Relaxed structures from a DFT study of these cases:
- (2,4-dimethylpentadienyl)(ethylcyclopentadienyl)ruthenium adsorbed on a full inhibitor layer of acetic acid (bound by AcOH + NH2* → C2H3O2* + NH3; 4.3 per nm²) on amorphous Si3N4 with 4.3 NH2 and 4.3 NH per nm²
- the reaction N-H* + Ru(EtCp)(dmpd) → N-Ru(EtCp)* + Hdmpd (Ru(EtCp)(dmpd) = (2,4-dimethylpentadienyl)(ethylcyclopentadienyl)ruthenium) at a full inhibitor layer of acetic acid (bound by AcOH + NH2* → C2H3O2* + NH3; 4.3 per nm²) on amorphous Si3N4 with 4.3 NH2 and 4.3 NH per nm²
- the reaction N-H* + Ru(EtCp)(dmpd) → N-Ru(dmpd)* + EtCpH (Ru(EtCp)(dmpd) = (2,4-dimethylpentadienyl)(ethylcyclopentadienyl)ruthenium) at a full inhibitor layer of acetic acid (bound by AcOH + NH2* → C2H3O2* + NH3; 4.3 per nm²) on amorphous Si3N4 with 4.3 NH2 and 4.3 NH per nm²
- the reaction [C2H3O2]* + Ru(EtCp)(dmpd) → dmpd* + [C2H3O2]Ru(EtCp) (Ru(EtCp)(dmpd) = (2,4-dimethylpentadienyl)(ethylcyclopentadienyl)ruthenium) at a full inhibitor layer of acetic acid (bound by AcOH + NH2* → C2H3O2* + NH3; 4.3 per nm²) on amorphous Si3N4 with 4.3 NH2 and 4.3 NH per nm²
- (2,4-dimethylpentadienyl)(ethylcyclopentadienyl)ruthenium adsorbed on a full inhibitor layer of acetic acid (bound by AcOH + NH2* → C2H3O2* + NH3; 4.3 per nm²), less one molecule per cell, on amorphous Si3N4 with 4.3 NH2 and 4.3 NH per nm²
- the reaction N-H* + Ru(EtCp)(dmpd) → N-Ru(dmpd)* + EtCpH (Ru(EtCp)(dmpd) = (2,4-dimethylpentadienyl)(ethylcyclopentadienyl)ruthenium) at a full inhibitor layer of acetic acid (bound by AcOH + NH2* → C2H3O2* + NH3; 4.3 per nm²), less one molecule per cell, on amorphous Si3N4 with 4.3 NH2 and 4.3 NH per nm²
- the reaction N-H* + Ru(EtCp)(dmpd) → N-Ru(EtCp)* + Hdmpd (Ru(EtCp)(dmpd) = (2,4-dimethylpentadienyl)(ethylcyclopentadienyl)ruthenium) at a full inhibitor layer of acetic acid (bound by AcOH + NH2* → C2H3O2* + NH3; 4.3 per nm²), less one molecule per cell, on amorphous Si3N4 with 4.3 NH2 and 4.3 NH per nm²
- the reaction [C2H3O2]* + Ru(EtCp)(dmpd) → dmpd* + [C2H3O2]Ru(EtCp) (Ru(EtCp)(dmpd) = (2,4-dimethylpentadienyl)(ethylcyclopentadienyl)ruthenium) at a full inhibitor layer of acetic acid (bound by AcOH + NH2* → C2H3O2* + NH3; 4.3 per nm²), less one molecule per cell, on amorphous Si3N4 with 4.3 NH2 and 4.3 NH per nm²

They can include metastable forms and reference structures, such as a clean host or a free molecule. Learned potentials proposed many of the starting structures, and made any amorphous part.

A slab (C22H52N42O8RuSi31), relaxed in r2SCAN+rVV10 with the first 39 atoms held:
156
Lattice="10.7284 0 0 0.5929 10.8538 0 0 0 30" pbc="T T F"
H 2.188 4.547 6
H 5.754 2.33 6.18
H 10.494 4.261 6.169
H 3.997 7.335 6.398
H 6.981 8.052 6.417
H 3.483 2.948 6.589
H 6.258 10.457 6.727
H 5.228 4.859 6.786
Si 1.007 4.577 6.898
H 1.956 8.568 7.009
H 10.335 1.802 7.178
N 3.734 6.919 7.282
Si 5.192 1.868 7.478
N 3.711 2.662 7.536
N 8.811 6.255 7.483
H 2.967 10.382 7.474
N 5.474 0.144 7.553
H 8.732 0.884 7.606
H 11.187 8.916 7.608
N 0.959 6.191 7.706
Si 7.428 7.49 7.714
N 8.138 0.096 7.828
Si 4.791 5.75 7.882
Si 2.231 7.385 7.867
N 10.335 8.554 8.019
N 1.193 3.546 8.275
Si 10.277 6.88 8.401
N 3.258 10.443 8.433
Si 10.619 2.415 8.501
N 6.178 6.616 8.522
Si 6.697 0.455 8.707
N 6.376 2.136 8.839
Si 2.889 3.427 8.774
Si 9.291 9.658 8.783
Si 8.696 4.95 8.914
N 7.897 8.588 8.904
N 9.094 3.269 8.985
N 3.942 4.813 9.137
N 2.371 7.853 9.543
Si 2.261 0.795 9.612
N 0.542 1.144 9.57
Si 3.474 9.261 9.638
Si 7.483 3.037 9.831
N 9.798 5.974 9.79
N 7.277 4.749 9.895
N 3.088 2.262 9.986
N 4.975 8.637 10.003
Si 6.625 8.933 10.021
Si 6.418 6.207 10.217
N 7.116 10.534 10.335
N 9.66 10.514 10.299
Si 3.934 5.083 10.833
N 3.406 10.561 10.807
Si 10.529 0.255 10.904
Si 1.977 7.081 11.122
N 6.997 7.623 11.115
N 5.009 6.284 11.234
N 2.311 5.343 11.299
N 7.737 2.46 11.456
Si 10.043 5.774 11.455
Si 8.453 10.298 11.488
Si 3.655 2.447 11.605
N 4.655 3.786 11.648
Si 4.73 7.945 11.632
N 0.96 9.689 11.661
N 10.522 4.121 11.78
N 0.4 7.059 11.784
N 3.057 8.012 12.136
N 4.729 1.248 12.169
N 10.438 1.377 12.26
Si 9.394 2.807 12.263
Si 1.434 4.219 12.309
Si 4.343 10.708 12.264
N 8.995 8.843 12.352
Si 6.425 1.684 12.463
N 2.193 2.671 12.528
N 8.725 6.037 12.511
Si 7.95 7.515 12.505
Si 10.677 8.561 12.526
H 4.877 4.1 12.592
N 5.229 9.29 12.63
N 7.366 0.332 12.854
Si 2.141 9.345 12.896
H 8.461 5.267 13.124
Si 1.24 1.385 13.183
N 2.318 0.002 13.315
H 5.919 9.302 13.363
H 7.827 10.66 13.705
N 8.943 3.377 13.805
O 6.242 2.615 13.873
O 1.312 4.74 13.925
O 7.147 7.767 13.966
N 0.925 8.733 13.965
H 8.069 3.189 14.268
O 3.525 4.722 14.278
H 8.995 1.055 14.394
H 9.672 3.685 14.43
O 6.652 5.687 14.644
O 0.825 1.808 14.74
C 2.394 4.663 14.717
C 6.771 6.861 14.898
H 4.243 9.235 14.906
H 10.491 10.505 14.868
O 5.537 0.83 15.047
C 5.748 2.023 14.984
H 9.88 5.626 15.005
C 9.506 0.603 15.236
H 9.331 7.27 15.3
H 3.694 6.635 15.435
C 10.624 1.479 15.667
C 9.908 6.442 15.721
H 10.957 6.829 15.742
H 5.67 4.006 15.806
C 3.699 8.855 15.757
Ru 1.617 8.532 15.871
C 3.413 7.48 16.047
H 8.818 0.45 16.063
H 2.992 0.76 16.117
C 5.527 2.974 16.114
C 2.072 4.445 16.157
C 6.59 7.483 16.244
H 6.184 8.489 16.168
H 10.015 8.852 16.228
H 1.757 3.405 16.281
H 4.515 2.822 16.488
H 8.035 4.559 16.53
H 1.238 5.063 16.481
H 7.573 7.552 16.719
O 10.736 1.932 16.784
H 2.953 4.634 16.765
C 3.191 9.655 16.841
H 6.212 2.709 16.923
H 9.616 3.9 16.935
H 5.955 6.857 16.866
C 2.796 0.261 17.068
C 9.472 6.038 17.076
C 8.888 4.671 17.209
C 10.447 9.012 17.214
C 2.747 7.435 17.327
H 1.889 0.698 17.489
H 10.67 10.044 17.463
H 4.905 0.15 17.592
H 2.376 6.557 17.831
C 2.637 8.763 17.804
C 3.964 0.472 18.04
H 8.555 4.466 18.228
C 9.611 6.838 18.166
H 4.058 1.525 18.31
C 10.13 8.17 18.258
H 2.146 9.069 18.714
H 4.398 10.76 18.96
H 9.298 6.409 19.116
C 10.345 8.664 19.665
H 10.699 9.694 19.684
H 11.066 8.036 20.198
H 9.412 8.615 20.235

A slab (C15H40N42O8RuSi31), relaxed in r2SCAN+rVV10 with the first 39 atoms held:
137
Lattice="10.7284 0 0 0.5929 10.8538 0 0 0 30" pbc="T T F"
H 2.188 4.547 6
H 5.754 2.33 6.18
H 10.494 4.261 6.169
H 3.997 7.335 6.398
H 6.981 8.052 6.417
H 3.483 2.948 6.589
H 6.258 10.457 6.727
H 5.228 4.859 6.786
Si 1.007 4.577 6.898
H 1.956 8.568 7.009
H 10.335 1.802 7.178
N 3.734 6.919 7.282
Si 5.192 1.868 7.478
N 3.711 2.662 7.536
N 8.811 6.255 7.483
H 2.967 10.382 7.474
N 5.474 0.144 7.553
H 8.732 0.884 7.606
H 11.187 8.916 7.608
N 0.959 6.191 7.706
Si 7.428 7.49 7.714
N 8.138 0.096 7.828
Si 4.791 5.75 7.882
Si 2.231 7.385 7.867
N 10.335 8.554 8.019
N 1.193 3.546 8.275
Si 10.277 6.88 8.401
N 3.258 10.443 8.433
Si 10.619 2.415 8.501
N 6.178 6.616 8.522
Si 6.697 0.455 8.707
N 6.376 2.136 8.839
Si 2.889 3.427 8.774
Si 9.291 9.658 8.783
Si 8.696 4.95 8.914
N 7.897 8.588 8.904
N 9.094 3.269 8.985
N 3.942 4.813 9.137
N 2.371 7.853 9.543
Si 2.262 0.796 9.614
N 0.543 1.144 9.57
Si 3.477 9.262 9.639
Si 7.486 3.034 9.835
N 9.795 5.967 9.785
N 7.276 4.746 9.897
N 3.087 2.265 9.991
N 4.975 8.639 10.022
Si 6.63 8.925 10.031
Si 6.419 6.205 10.217
N 7.118 10.532 10.337
N 9.668 10.505 10.309
Si 3.935 5.085 10.832
N 3.406 10.562 10.809
Si 10.533 0.266 10.911
Si 1.975 7.072 11.105
N 7.024 7.605 11.101
N 5.009 6.289 11.238
N 2.307 5.341 11.278
Si 10.038 5.759 11.446
N 7.741 2.455 11.459
Si 8.447 10.311 11.495
Si 3.655 2.451 11.613
Si 4.702 7.942 11.642
N 4.654 3.791 11.65
N 0.389 7.061 11.73
N 0.964 9.707 11.695
N 10.521 4.114 11.779
N 3.033 8.002 12.141
N 4.728 1.25 12.182
N 10.449 1.382 12.263
Si 9.396 2.802 12.285
Si 1.434 4.231 12.306
Si 4.339 10.708 12.269
Si 10.659 8.552 12.446
N 8.982 8.846 12.355
Si 6.428 1.692 12.476
N 2.204 2.694 12.548
N 8.742 6.038 12.525
Si 7.944 7.507 12.507
H 4.878 4.106 12.593
N 5.239 9.287 12.62
N 7.374 0.343 12.871
Si 2.139 9.326 12.944
Si 1.242 1.407 13.199
H 8.491 5.295 13.171
N 2.312 0.013 13.317
H 5.763 9.219 13.479
H 7.821 10.661 13.713
N 8.98 3.307 13.849
O 6.248 2.66 13.856
O 1.299 4.836 13.879
N 0.831 8.628 13.947
O 7.101 7.686 13.951
H 8.065 3.252 14.262
O 3.503 4.967 14.289
H 9.431 0.347 14.391
H 9.636 3.842 14.399
O 0.811 1.873 14.731
C 2.362 4.879 14.698
C 5.803 2.113 15.013
O 7.196 5.697 14.998
O 5.568 0.929 15.126
C 7.162 6.899 15.055
H 4.54 9.435 15.311
C 9.612 0.571 15.439
C 10.518 1.74 15.614
Ru 1.833 8.659 15.566
H 5.005 3.924 15.75
H 3.987 6.827 15.866
H 10.708 10.551 15.878
H 8.68 0.755 15.969
H 2.886 0.974 16.085
C 5.674 3.131 16.093
C 1.975 4.743 16.129
C 3.846 9.065 16.051
H 6.642 3.606 16.265
H 1.582 3.734 16.281
C 3.55 7.692 16.345
C 7.22 7.703 16.315
H 6.544 8.556 16.276
H 1.153 5.422 16.355
H 8.236 8.101 16.403
O 10.443 2.511 16.54
H 2.827 4.919 16.779
C 3.04 9.909 16.881
C 2.555 0.532 17.026
H 5.309 2.664 17.002
H 7.006 7.075 17.175
H 1.578 0.955 17.268
C 2.534 7.694 17.349
C 2.22 9.049 17.662
H 2.058 6.829 17.78
H 4.546 0.532 17.896
C 3.54 0.873 18.149
H 3.571 1.951 18.314
H 1.457 9.379 18.352
H 3.243 0.398 19.086

A slab (C22H52N42O8RuSi31), relaxed in r2SCAN+rVV10 with the first 39 atoms held:
156
Lattice="10.7284 0 0 0.5929 10.8538 0 0 0 30" pbc="T T F"
H 2.188 4.547 6
H 5.754 2.33 6.18
H 10.494 4.261 6.169
H 3.997 7.335 6.398
H 6.981 8.052 6.417
H 3.483 2.948 6.589
H 6.258 10.457 6.727
H 5.228 4.859 6.786
Si 1.007 4.577 6.898
H 1.956 8.568 7.009
H 10.335 1.802 7.178
N 3.734 6.919 7.282
Si 5.192 1.868 7.478
N 3.711 2.662 7.536
N 8.811 6.255 7.483
H 2.967 10.382 7.474
N 5.474 0.144 7.553
H 8.732 0.884 7.606
H 11.187 8.916 7.608
N 0.959 6.191 7.706
Si 7.428 7.49 7.714
N 8.138 0.096 7.828
Si 4.791 5.75 7.882
Si 2.231 7.385 7.867
N 10.335 8.554 8.019
N 1.193 3.546 8.275
Si 10.277 6.88 8.401
N 3.258 10.443 8.433
Si 10.619 2.415 8.501
N 6.178 6.616 8.522
Si 6.697 0.455 8.707
N 6.376 2.136 8.839
Si 2.889 3.427 8.774
Si 9.291 9.658 8.783
Si 8.696 4.95 8.914
N 7.897 8.588 8.904
N 9.094 3.269 8.985
N 3.942 4.813 9.137
N 2.371 7.853 9.543
Si 2.256 0.797 9.612
N 0.537 1.143 9.574
Si 3.469 9.265 9.644
Si 7.491 3.033 9.835
N 9.809 5.955 9.786
N 7.272 4.741 9.889
N 3.095 2.257 9.979
N 4.966 8.647 10.037
Si 6.625 8.917 10.026
Si 6.414 6.199 10.209
N 7.105 10.527 10.336
N 9.65 10.512 10.314
Si 3.933 5.094 10.829
N 3.395 10.569 10.815
Si 10.526 0.252 10.914
Si 1.959 7.084 11.12
N 7.039 7.586 11.062
N 5.008 6.294 11.24
N 2.305 5.349 11.272
N 7.756 2.462 11.465
Si 10.052 5.757 11.45
Si 8.43 10.3 11.497
Si 3.677 2.442 11.59
N 4.664 3.791 11.63
Si 4.681 7.944 11.648
N 0.943 9.675 11.661
N 10.55 4.122 11.825
N 11.108 7.063 11.766
N 4.737 1.244 12.184
N 3.02 8.009 12.162
N 10.469 1.375 12.275
Si 9.418 2.799 12.3
Si 1.469 4.232 12.317
Si 4.339 10.699 12.271
N 8.935 8.833 12.365
Si 6.439 1.692 12.473
N 2.233 2.68 12.524
N 8.729 6.013 12.494
Si 7.917 7.475 12.481
Si 10.625 8.56 12.507
H 4.912 4.102 12.567
N 5.257 9.283 12.619
N 7.391 0.353 12.879
Si 2.086 9.337 12.932
Si 1.273 1.403 13.188
H 8.527 5.337 13.221
N 2.906 10.837 13.337
H 5.595 9.165 13.564
H 7.75 10.638 13.68
O 6.933 7.51 13.847
O 6.264 2.672 13.855
N 9.016 3.271 13.886
O 1.495 4.783 13.92
N 0.821 8.752 13.967
O 3.682 5.267 14.135
H 8.07 3.343 14.219
H 9.525 0.514 14.389
H 9.63 3.923 14.354
C 2.658 4.81 14.602
O 0.929 1.929 14.725
C 6.833 6.671 14.899
H 9.063 9.464 14.907
C 5.902 2.109 15.03
O 7.453 5.64 15.001
H 9.138 7.647 15.037
O 5.63 0.933 15.141
H 3.485 9.109 15.244
C 9.637 0.807 15.427
H 10.651 6.158 15.37
H 4.851 7.068 15.439
C 9.299 8.603 15.517
C 10.677 1.834 15.646
H 8.693 1.154 15.84
H 3.003 3.151 15.811
H 5.475 4.031 15.845
C 2.609 4.163 15.95
C 5.839 7.168 15.893
Ru 0.664 8.594 16.04
H 10.541 10.784 16.016
H 6.01 8.224 16.114
C 2.868 9.074 16.13
C 5.93 3.091 16.155
H 1.604 4.046 16.338
H 1.635 0.287 16.403
H 6.972 3.32 16.395
C 10.899 6.565 16.358
H 3.268 4.684 16.643
H 2.903 6.914 16.58
O 10.74 2.504 16.65
H 1.042 6.017 16.709
H 5.886 6.575 16.803
C 2.569 7.907 16.833
H 7.94 10.463 16.822
C 9.187 8.7 16.913
H 5.437 2.67 17.028
C 2.564 10.277 16.978
H 9.262 4.319 17.119
C 9.785 6.379 17.339
C 8.565 9.93 17.541
H 3.44 10.622 17.559
C 9.052 7.445 17.664
C 9.549 5.021 17.906
C 1.693 8.264 17.919
C 1.499 9.667 17.87
H 9.278 10.644 17.949
H 10.456 4.599 18.348
H 8.274 7.386 18.422
H 7.928 9.62 18.372
H 10.385 0.432 18.478
H 1.273 7.585 18.648
H 8.759 5.041 18.659
C 0.864 10.502 18.933
H 1.089 0.209 19.409
H 10.102 9.047 19.552
C 10.828 9.729 19.996
H 0.781 9.13 20.604
H 10.294 10.408 20.663

A slab (C15H42N42O8RuSi31), relaxed in r2SCAN+rVV10 with the first 39 atoms held:
139
Lattice="10.7284 0 0 0.5929 10.8538 0 0 0 30" pbc="T T F"
H 2.188 4.547 6
H 5.754 2.33 6.18
H 10.494 4.261 6.169
H 3.997 7.335 6.398
H 6.981 8.052 6.417
H 3.483 2.948 6.589
H 6.258 10.457 6.727
H 5.228 4.859 6.786
Si 1.007 4.577 6.898
H 1.956 8.568 7.009
H 10.335 1.802 7.178
N 3.734 6.919 7.282
Si 5.192 1.868 7.478
N 3.711 2.662 7.536
N 8.811 6.255 7.483
H 2.967 10.382 7.474
N 5.474 0.144 7.553
H 8.732 0.884 7.606
H 11.187 8.916 7.608
N 0.959 6.191 7.706
Si 7.428 7.49 7.714
N 8.138 0.096 7.828
Si 4.791 5.75 7.882
Si 2.231 7.385 7.867
N 10.335 8.554 8.019
N 1.193 3.546 8.275
Si 10.277 6.88 8.401
N 3.258 10.443 8.433
Si 10.619 2.415 8.501
N 6.178 6.616 8.522
Si 6.697 0.455 8.707
N 6.376 2.136 8.839
Si 2.889 3.427 8.774
Si 9.291 9.658 8.783
Si 8.696 4.95 8.914
N 7.897 8.588 8.904
N 9.094 3.269 8.985
N 3.942 4.813 9.137
N 2.371 7.853 9.543
Si 2.266 0.799 9.613
N 0.549 1.152 9.568
Si 3.472 9.264 9.645
Si 7.492 3.032 9.829
N 9.801 5.958 9.784
N 7.271 4.74 9.887
N 3.092 2.264 9.989
N 4.975 8.648 10.04
Si 6.633 8.919 10.036
Si 6.415 6.196 10.216
N 7.103 10.532 10.335
N 9.65 10.55 10.294
Si 3.926 5.082 10.831
N 3.416 10.572 10.812
Si 10.532 0.264 10.894
Si 1.962 7.067 11.11
N 7.023 7.59 11.099
N 5.004 6.283 11.234
N 2.297 5.331 11.276
Si 10.041 5.76 11.448
N 7.759 2.456 11.452
Si 8.437 10.343 11.482
Si 3.656 2.436 11.612
N 4.647 3.783 11.644
Si 4.688 7.933 11.641
N 0.972 9.684 11.606
N 11.106 7.065 11.74
N 10.531 4.122 11.818
N 3.027 7.993 12.142
N 4.731 1.244 12.201
N 10.454 1.364 12.269
Si 9.412 2.794 12.285
Si 1.448 4.223 12.33
N 8.968 8.871 12.297
Si 4.349 10.69 12.274
Si 10.642 8.581 12.444
Si 6.43 1.718 12.468
N 8.711 6.019 12.492
Si 7.965 7.516 12.484
N 2.207 2.663 12.552
H 4.894 4.104 12.578
N 5.261 9.265 12.638
N 7.384 0.379 12.88
Si 2.107 9.328 12.889
Si 1.249 1.37 13.21
H 8.564 5.31 13.207
N 2.913 10.818 13.336
H 5.416 9.099 13.626
H 7.739 10.649 13.67
O 6.275 2.758 13.797
N 9.01 3.364 13.85
O 1.434 4.768 13.93
N 0.833 8.749 13.898
O 7.184 7.689 13.992
O 3.63 5.196 14.156
H 9.368 0.396 14.407
H 8.341 2.908 14.444
H 9.775 3.752 14.388
C 2.599 4.76 14.621
O 0.831 1.794 14.755
C 5.91 2.303 15.01
C 7.905 8.087 15.047
O 9.118 7.935 15.087
O 5.642 1.141 15.226
C 9.556 0.619 15.455
H 3.242 8.512 15.466
C 10.52 1.738 15.625
H 5.433 4.277 15.646
H 6.638 9.664 15.691
H 2.922 3.075 15.799
Ru 0.501 8.216 15.788
H 10.584 10.559 15.899
H 8.632 0.849 15.985
C 5.936 3.391 16.036
C 2.527 4.085 15.952
C 7.088 8.753 16.1
H 2.782 10.758 16.107
H 6.979 3.662 16.228
C 2.547 8.079 16.186
H 1.515 3.973 16.324
H 6.266 8.1 16.402
O 10.452 2.552 16.515
H 2.842 7.084 16.5
H 3.176 4.593 16.664
H 10.421 5.731 16.69
C 0.456 6.467 16.943
H 5.48 3.048 16.961
H 7.704 9.013 16.954
H 1.434 6.028 17.067
C 1.95 9.028 17.074
C 2.447 10.447 17.097
H 1.104 0.298 17.46
H 8.687 6.979 17.846
C 10.761 7.523 17.809
H 3.311 10.511 17.767
C 0.807 8.701 17.887
H 11.093 9.535 18.427
C 9.419 7.484 18.48
H 9.048 8.48 18.729
H 9.484 6.909 19.408

A slab (C8H32N42O8Si31), relaxed in r2SCAN+rVV10 with the first 39 atoms held:
121
Lattice="10.7284 0 0 0.5929 10.8538 0 0 0 25" pbc="T T F"
H 2.188 4.547 6
H 5.754 2.33 6.18
H 10.494 4.261 6.169
H 3.997 7.335 6.398
H 6.981 8.052 6.418
H 3.483 2.948 6.589
H 6.258 10.457 6.727
H 5.228 4.859 6.786
Si 1.007 4.577 6.898
H 1.956 8.568 7.009
H 10.335 1.802 7.179
N 3.734 6.919 7.282
Si 5.192 1.868 7.478
N 3.711 2.662 7.536
N 8.811 6.255 7.483
H 2.967 10.382 7.474
N 5.474 0.144 7.553
H 8.732 0.884 7.606
H 11.187 8.916 7.608
N 0.959 6.191 7.706
Si 7.428 7.49 7.714
N 8.138 0.096 7.828
Si 4.791 5.75 7.882
Si 2.231 7.385 7.867
N 10.335 8.554 8.019
N 1.193 3.546 8.275
Si 10.277 6.88 8.401
N 3.258 10.443 8.433
Si 10.619 2.415 8.501
N 6.178 6.616 8.522
Si 6.697 0.455 8.707
N 6.376 2.136 8.839
Si 2.889 3.427 8.774
Si 9.291 9.658 8.783
Si 8.696 4.95 8.914
N 7.897 8.588 8.904
N 9.094 3.269 8.985
N 3.942 4.813 9.137
N 2.371 7.853 9.543
Si 2.257 0.796 9.614
N 0.537 1.141 9.566
Si 3.479 9.261 9.636
Si 7.491 3.034 9.838
N 9.803 5.958 9.784
N 7.27 4.741 9.883
N 3.078 2.265 9.993
N 4.977 8.644 10.029
Si 6.636 8.918 10.034
Si 6.421 6.199 10.213
N 7.106 10.529 10.342
N 9.645 10.519 10.316
Si 3.932 5.092 10.828
N 3.404 10.56 10.809
Si 10.519 0.271 10.905
Si 1.962 7.073 11.107
N 7.04 7.588 11.081
N 5.008 6.291 11.233
N 2.304 5.344 11.276
Si 10.035 5.751 11.449
N 7.755 2.47 11.47
Si 8.429 10.316 11.51
Si 3.663 2.455 11.608
N 4.657 3.798 11.642
Si 4.703 7.94 11.639
N 0.953 9.689 11.627
N 11.105 7.063 11.743
N 10.529 4.111 11.813
N 3.032 7.997 12.148
N 4.742 1.256 12.165
N 10.476 1.373 12.275
Si 9.412 2.788 12.31
Si 1.447 4.236 12.324
Si 4.37 10.706 12.252
Si 10.633 8.569 12.443
N 8.951 8.845 12.373
Si 6.438 1.712 12.487
N 8.709 5.998 12.492
Si 7.932 7.482 12.503
N 2.225 2.701 12.566
H 4.877 4.114 12.584
N 5.27 9.283 12.608
N 7.391 0.37 12.888
Si 2.132 9.362 12.851
Si 1.27 1.393 13.194
H 8.626 5.318 13.248
N 2.935 10.841 13.313
H 5.553 9.156 13.57
H 7.838 10.679 13.725
O 6.229 2.691 13.856
N 8.999 3.312 13.889
O 1.323 4.958 13.855
O 6.925 7.497 13.852
N 0.861 8.798 13.885
O 3.527 5.177 14.211
H 8.295 2.818 14.412
H 9.801 3.503 14.479
C 2.379 5.345 14.575
H 0.933 8.106 14.615
O 0.808 1.776 14.736
C 5.673 2.163 14.974
O 5.421 0.983 15.083
C 7.326 7.177 15.106
O 8.483 7.004 15.398
H 4.715 3.923 15.643
H 5.393 6.432 15.606
C 1.591 1.86 15.849
C 2.016 6.017 15.864
H 0.945 6.192 15.947
H 2.573 6.952 15.945
H 2.82 0.168 15.989
C 5.436 3.196 16.024
C 6.158 7.082 16.038
H 5.713 8.075 16.148
H 6.364 3.735 16.226
O 1.945 2.929 16.272
H 1.717 10.672 16.313
C 1.918 0.544 16.48
H 2.331 5.365 16.679
H 5.055 2.73 16.928
H 6.479 6.721 17.01
H 2.124 0.685 17.538

A slab (C22H52N42O8RuSi31), relaxed in r2SCAN+rVV10 with the first 39 atoms held:
156
Lattice="10.7284 0 0 0.5929 10.8538 0 0 0 30" pbc="T T F"
H 2.188 4.547 6
H 5.754 2.33 6.18
H 10.494 4.261 6.169
H 3.997 7.335 6.398
H 6.981 8.052 6.417
H 3.483 2.948 6.589
H 6.258 10.457 6.727
H 5.228 4.859 6.786
Si 1.007 4.577 6.898
H 1.956 8.568 7.009
H 10.335 1.802 7.178
N 3.734 6.919 7.282
Si 5.192 1.868 7.478
N 3.711 2.662 7.536
N 8.811 6.255 7.483
H 2.967 10.382 7.474
N 5.474 0.144 7.553
H 8.732 0.884 7.606
H 11.187 8.916 7.608
N 0.959 6.191 7.706
Si 7.428 7.49 7.714
N 8.138 0.096 7.828
Si 4.791 5.75 7.882
Si 2.231 7.385 7.867
N 10.335 8.554 8.019
N 1.193 3.546 8.275
Si 10.277 6.88 8.401
N 3.258 10.443 8.433
Si 10.619 2.415 8.501
N 6.178 6.616 8.522
Si 6.697 0.455 8.707
N 6.376 2.136 8.839
Si 2.889 3.427 8.774
Si 9.291 9.658 8.783
Si 8.696 4.95 8.914
N 7.897 8.588 8.904
N 9.094 3.269 8.985
N 3.942 4.813 9.137
N 2.371 7.853 9.543
Si 2.253 0.796 9.61
N 0.537 1.152 9.572
Si 3.477 9.261 9.63
N 9.806 5.941 9.803
Si 7.504 3.027 9.853
N 7.275 4.739 9.891
N 3.074 2.259 9.987
N 4.977 8.647 10.022
Si 6.637 8.915 10.034
Si 6.418 6.191 10.213
N 7.099 10.528 10.337
N 9.638 10.561 10.315
Si 3.92 5.094 10.821
N 3.401 10.557 10.801
Si 10.519 0.296 10.914
Si 1.945 7.066 11.093
N 7.04 7.582 11.082
N 2.276 5.335 11.24
N 5 6.292 11.221
N 7.772 2.462 11.482
Si 10.013 5.753 11.488
Si 8.417 10.359 11.503
Si 3.663 2.463 11.594
N 4.67 3.792 11.586
Si 4.686 7.935 11.62
N 0.953 9.696 11.598
N 11.088 7.069 11.739
N 10.498 4.146 12.001
N 3.021 7.986 12.134
N 4.735 1.257 12.151
Si 4.374 10.706 12.23
N 10.51 1.367 12.315
N 8.949 8.882 12.341
Si 1.465 4.268 12.368
Si 10.629 8.587 12.416
Si 6.421 1.755 12.469
Si 9.421 2.766 12.479
H 4.932 4.103 12.518
N 8.69 6.04 12.548
Si 7.921 7.532 12.508
N 2.234 2.727 12.563
N 5.26 9.273 12.596
Si 2.137 9.366 12.813
N 7.343 0.389 12.901
Si 1.313 1.403 13.209
H 8.604 5.419 13.345
N 2.954 10.827 13.298
H 5.395 9.111 13.585
O 6.169 2.842 13.725
H 7.687 10.649 13.68
N 0.873 8.794 13.848
O 1.537 5.106 13.854
O 3.769 5.339 13.856
O 6.987 7.662 13.91
N 8.95 2.821 14.13
H 8.481 1.912 14.212
C 2.687 5.551 14.363
H 0.949 8.09 14.566
O 1.014 1.734 14.802
C 5.642 2.458 14.9
C 7.51 8.168 15.046
O 5.383 1.297 15.149
H 4.998 4.427 15.325
O 8.688 8.092 15.302
H 10.707 10.242 15.267
H 9.694 6.098 15.48
H 3.141 7.265 15.513
H 6.239 9.828 15.46
C 2.561 6.348 15.628
H 9.035 10.669 15.596
C 1.997 1.868 15.731
O 2.648 2.877 15.827
C 5.52 3.614 15.826
H 0.987 4.312 15.854
H 1.534 6.572 15.9
C 6.496 8.858 15.905
H 9.715 0.955 16.014
H 6.544 3.962 16.026
H 5.58 8.268 15.971
H 2.834 10.645 16.016
C 10.056 10.733 15.985
Ru 9.109 3.372 16.072
C 9.758 5.343 16.251
H 7.617 1.377 16.406
H 3.014 5.765 16.435
C 10.844 4.43 16.466
C 2.125 0.684 16.632
H 5.015 3.327 16.742
H 7.074 6.226 16.662
H 10.569 8.105 16.882
H 6.908 9.049 16.892
H 1.279 9.085 17.096
H 1.201 0.57 17.205
H 2.975 0.809 17.297
C 8.779 5.107 17.293
C 10.154 10.139 17.34
C 7.58 1.711 17.436
C 10.998 8.912 17.482
C 10.543 3.643 17.63
C 7.528 5.867 17.589
H 6.844 2.466 17.665
H 0.426 2.852 18.04
H 6.801 5.19 18.048
C 9.298 4.088 18.142
H 8.479 7.759 18.081
C 9.526 10.672 18.413
C 8.065 0.97 18.473
C 7.805 7.035 18.54
H 11.07 8.576 18.517
H 6.88 7.549 18.811
H 8.775 3.669 18.987
H 9.689 10.179 19.371
H 8.272 6.675 19.458
C 7.663 1.36 19.873
H 6.991 2.218 19.88
H 7.156 0.528 20.372
H 8.54 1.598 20.483
